Relaxed surfaces of Cu2Ti5O11 (P-1)

Miller indices refer to the conventional cell with roughly a = 8.8 Å, b = 3.7 Å, c = 15.2 Å, alpha = 89.9°, beta = 111.3°, gamma = 89.8°. A slab's termination, or an adsorbate's site, needn't be the most stable one. Unless it was free, the lattice is the bulk crystal's, which may come from another functional.

A (101) slab with H2O added as an adsorbate (Cu16H2O89Ti40), relaxed in r2SCAN with the first 45 atoms held:
147
Lattice="7.4698 0 0 -0.0558 19.9588 0 0 0 27.2029" pbc="T T F"
O 0.884 3.584 6.659
O 4.618 3.584 6.666
O 2.852 9.094 6.843
O 6.581 9.092 6.846
O 0.881 0.403 6.998
O 4.647 0.398 6.995
Cu 6.463 17.17 7.101
O 0.89 6.972 7.412
O 4.625 6.972 7.42
O 0.775 17.318 7.587
O 4.682 17.313 7.588
Ti 0.878 5.048 7.688
Ti 4.612 5.049 7.694
Cu 0.017 10.404 7.732
Cu 3.76 10.399 7.735
Ti 0.881 2.04 7.763
Ti 4.625 2.033 7.76
Ti 2.755 7.664 7.801
Ti 6.492 7.663 7.806
O 2.745 5.367 8.114
O 6.483 5.365 8.113
O 2.753 2.15 8.275
O 6.486 2.165 8.282
Ti 0.856 19.032 8.293
Ti 4.577 19.026 8.292
O 0.868 14.368 8.447
O 4.624 14.363 8.451
O 2.717 19.163 8.793
O 0.941 11.499 8.89
O 4.682 11.492 8.897
O 6.451 19.216 8.854
Ti 0.886 15.966 9.085
Ti 4.599 15.96 9.088
O 0.871 4.048 9.282
O 4.602 4.065 9.294
Cu 1.791 9.909 9.413
Cu 5.534 9.902 9.422
O 0.888 0.944 9.534
O 4.617 0.942 9.531
O 2.677 8.249 9.527
O 6.428 8.246 9.534
O 2.742 16.296 9.543
O 6.477 16.277 9.603
Ti 2.732 4.317 9.959
Ti 6.472 4.302 9.953
Ti 0.908 12.99 9.884
Ti 4.647 12.98 9.894
Ti 6.481 1.021 10.123
Ti 2.747 1.05 10.111
O 0.864 18.003 10.166
O 4.599 18.001 10.17
O 2.761 13.417 10.263
O 6.495 13.418 10.27
Ti 2.733 18.033 10.742
Ti 6.469 18.033 10.764
O 2.687 2.642 10.99
O 6.409 2.634 10.983
Cu 3.688 8.809 10.954
Cu 7.433 8.809 10.966
O 0.894 15.073 10.969
O 4.618 15.077 10.976
O 2.746 5.49 11.078
O 6.509 5.47 11.079
O 2.722 19.741 11.385
O 6.457 19.74 11.419
Ti 6.49 14.956 11.539
O 0.885 12.072 11.622
O 4.615 12.065 11.628
Ti 2.753 14.94 11.551
O 2.762 16.88 12.155
O 6.524 16.892 12.188
Cu 3.722 3.127 12.386
Cu 7.419 3.127 12.394
O 0.813 9.36 12.512
O 4.542 9.354 12.495
O 2.739 14.195 13.095
O 6.478 14.195 13.081
Ti 0.869 11.306 13.154
Ti 4.604 11.294 13.165
O 0.901 6.513 13.329
O 4.619 6.51 13.295
O 2.73 11.178 13.731
O 6.475 11.18 13.726
Cu -0.049 17.415 13.699
Cu 3.634 17.41 13.671
O 0.833 0.795 13.832
O 4.7 0.81 13.83
O 0.979 3.635 13.784
O 4.74 3.642 13.783
Ti 0.878 8.226 13.944
Ti 4.616 8.223 13.93
O 0.871 12.836 14.446
O 4.605 12.835 14.437
O 2.752 8.263 14.532
O 6.487 8.262 14.521
Ti 0.922 5.26 14.617
Ti 4.66 5.285 14.604
Ti 2.737 13.263 14.832
Ti 6.468 13.275 14.818
Ti 0.897 2.022 14.893
Ti 4.696 2.036 14.893
O 4.616 9.98 15.094
O 1.03 17.938 15.074
O 4.664 17.943 15.068
O 2.781 5.361 15.195
O 6.522 5.371 15.179
O 0.881 9.961 15.154
Cu 5.584 16.314 15.236
Cu 1.878 16.285 15.286
O 2.794 2.244 15.52
O 6.533 2.301 15.615
Ti 2.736 10.288 15.613
Ti 6.494 10.294 15.614
O 6.473 14.767 15.817
O 4.634 7.047 15.851
O 0.902 7.099 15.909
O 2.76 14.738 15.854
O 2.758 11.883 16.262
O 6.471 11.892 16.255
Ti 2.761 7.234 16.413
Ti 6.51 7.226 16.416
O 4.643 4.148 16.456
O 0.926 4.164 16.462
Ti 4.593 18.628 16.749
O 0.912 0.978 16.768
O 4.669 0.984 16.776
Ti 0.87 18.629 16.753
Ti 2.788 4.283 16.991
Ti 6.513 4.259 16.983
Cu 3.673 15.9 16.971
Cu 7.356 15.935 16.95
O 6.462 19.255 16.973
Ti 2.793 1.284 17.111
O 2.843 8.95 17.117
O 6.41 8.952 17.111
O 2.727 19.296 17.15
Ti 6.527 1.253 17.23
Cu 4.628 9.096 17.589
O 2.79 5.93 17.733
O 6.494 5.93 17.718
O 0.732 17.291 17.846
O 4.545 17.267 17.824
O 2.783 2.767 18.133
O 6.523 2.843 18.164
O 6.558 0.483 19.272
H 6.577 19.509 19.504
H 6.632 1.042 20.051
